Relaxed point defects in Cd2V2O7 (C2/m)

Each is one defect in a periodic cell, named by the atoms that it adds and removes. Nearby atoms may have rearranged, and its site needn't be the most stable one. Unless it was free, the lattice is the bulk crystal's, which may come from another functional.

One interstitial H atom (Cd12HO42V12, charge -1), relaxed in r2SCAN:
67
Lattice="2.2691 0 -9.7219 1.1345 -9.024 -4.8609 -10.5745 -4.512 -0.0102" pbc="T T T"
V 1.642 -9.084 -14.158
O -1.056 -9.056 -13.579
O -5.685 -10.504 -13.352
O 1.392 -7.652 -13.254
Cd -4.157 -11.768 -12.204
Cd -0.705 -7.287 -12.155
Cd 2.82 -6.321 -12.141
O 0.696 -5.854 -11.153
O -6.076 -11.905 -11.077
O -2.8 -10.414 -11.056
O -2.787 -7.589 -11.06
O 0.864 -3.035 -10.903
O -7.366 -9.07 -10.756
O -0.26 -9.022 -10.714
V -3.113 -8.992 -10.151
O 2.342 -8.347 -10.068
V 0.49 -4.487 -10.134
O -4.833 -8.968 -9.729
O -1.228 -4.434 -9.678
O 2.231 -0.101 -9.702
V 0.765 -8.721 -9.366
V -6.531 -9.026 -9.27
V -2.934 -4.485 -9.276
O -2.3 -8.963 -8.675
O -5.763 -4.52 -8.713
O 1.336 -4.561 -8.649
O -6.833 -7.604 -8.361
O 0.21 -7.39 -8.428
O -3.238 -5.888 -8.352
O -3.267 -3.072 -8.363
O 0.186 -1.45 -8.363
O -6.762 -10.417 -8.317
Cd -5.357 -6.315 -7.368
Cd -5.377 -11.818 -7.295
Cd -1.809 -7.263 -7.276
Cd 1.63 -2.76 -7.291
Cd 1.683 -6.267 -7.207
Cd -1.854 -1.748 -7.193
O -3.851 -10.488 -6.28
O -3.928 -7.662 -6.262
O -7.661 -5.758 -6.33
O -7.486 -12.207 -6.25
O -0.431 -3.153 -6.199
O -0.429 -5.915 -6.137
O -1.428 -9.092 -5.943
O -8.428 -8.991 -5.919
O -5.23 -4.636 -5.909
V -7.664 -4.333 -5.406
V -4.156 -9.089 -5.349
V -0.83 -4.514 -5.249
O -2.594 -4.682 -5.022
O -5.864 -9.126 -4.887
V -7.58 -9.069 -4.451
V -4.262 -4.673 -4.481
H -1.933 -2.632 -3.875
O -7.089 -4.551 -3.812
O 0.043 -4.552 -3.789
O -4.556 -3.292 -3.561
O -7.895 -7.705 -3.481
O -4.511 -6.086 -3.547
O -0.146 -1.002 -3.503
Cd -2.902 -1.852 -2.621
Cd 0.544 -2.792 -2.451
Cd -6.531 -6.287 -2.425
O -8.546 -6.01 -1.296
O -6.035 -4.522 -1.038
V -8.909 -4.581 -0.446

One interstitial H atom (Cd12HO42V12, atomic moments summing to 0.9 μB), loosely relaxed in r2SCAN:
67
Lattice="2.2691 0 -9.7219 1.1345 -9.024 -4.8609 -10.5745 -4.512 -0.0102" pbc="T T T"
V 1.661 -9.05 -14.157
O -5.653 -10.444 -13.281
O 1.37 -7.618 -13.285
Cd -0.714 -7.212 -12.252
Cd -4.273 -11.778 -12.135
Cd 2.813 -6.32 -12.098
O -6.33 -12.126 -11.089
O -2.817 -10.402 -11.121
O -2.841 -7.616 -11.069
O 0.728 -5.893 -11.091
O -0.233 -8.935 -10.947
O -7.188 -9.049 -10.74
V 0.412 -4.49 -10.172
V -3.032 -9.022 -10.15
O -1.303 -4.467 -9.774
O 2.185 -8.933 -9.683
O 2.241 -0.055 -9.686
O -4.663 -9.043 -9.478
V 0.373 -8.89 -9.349
V -3.006 -4.504 -9.293
V -6.425 -9.023 -9.224
O -1.936 -9.047 -8.807
O -5.778 -4.516 -8.677
O 1.246 -4.483 -8.691
O -6.808 -7.609 -8.354
O -3.275 -5.922 -8.392
O -3.302 -3.099 -8.371
O 0.197 -1.438 -8.373
O -6.804 -10.414 -8.32
O 0.244 -7.548 -8.269
Cd -1.872 -1.736 -7.352
Cd -5.383 -11.797 -7.303
Cd -1.848 -7.261 -7.309
Cd -5.416 -6.254 -7.26
Cd 1.693 -6.26 -7.291
Cd 1.658 -2.732 -7.292
O -3.925 -10.44 -6.279
O -3.926 -7.619 -6.289
O -7.48 -12.129 -6.189
O -7.537 -5.908 -6.217
O -0.449 -5.874 -6.235
O -0.577 -3.022 -5.978
O -1.41 -9.054 -5.94
O -8.591 -9 -5.904
O -4.879 -4.51 -5.928
V -4.261 -9.028 -5.382
V -7.857 -4.497 -5.278
V -0.736 -4.562 -5.213
O -5.982 -9.013 -4.997
O -2.415 -4.675 -4.685
H -0.776 -2.19 -4.554
V -7.669 -9.028 -4.46
V -4.152 -4.549 -4.396
O -3.433 -9.009 -3.9
O 0.152 -4.584 -3.762
O -6.913 -4.497 -3.843
O -0.838 -1.627 -3.713
O -7.939 -7.641 -3.51
O -4.518 -5.969 -3.514
O -4.402 -3.112 -3.512
Cd -2.961 -1.783 -2.459
Cd -9.987 -7.303 -2.38
Cd -6.549 -6.266 -2.439
O -1.501 -3.08 -1.355
O -8.588 -5.932 -1.349
O -6.135 -4.512 -1.041
V -8.894 -4.522 -0.432
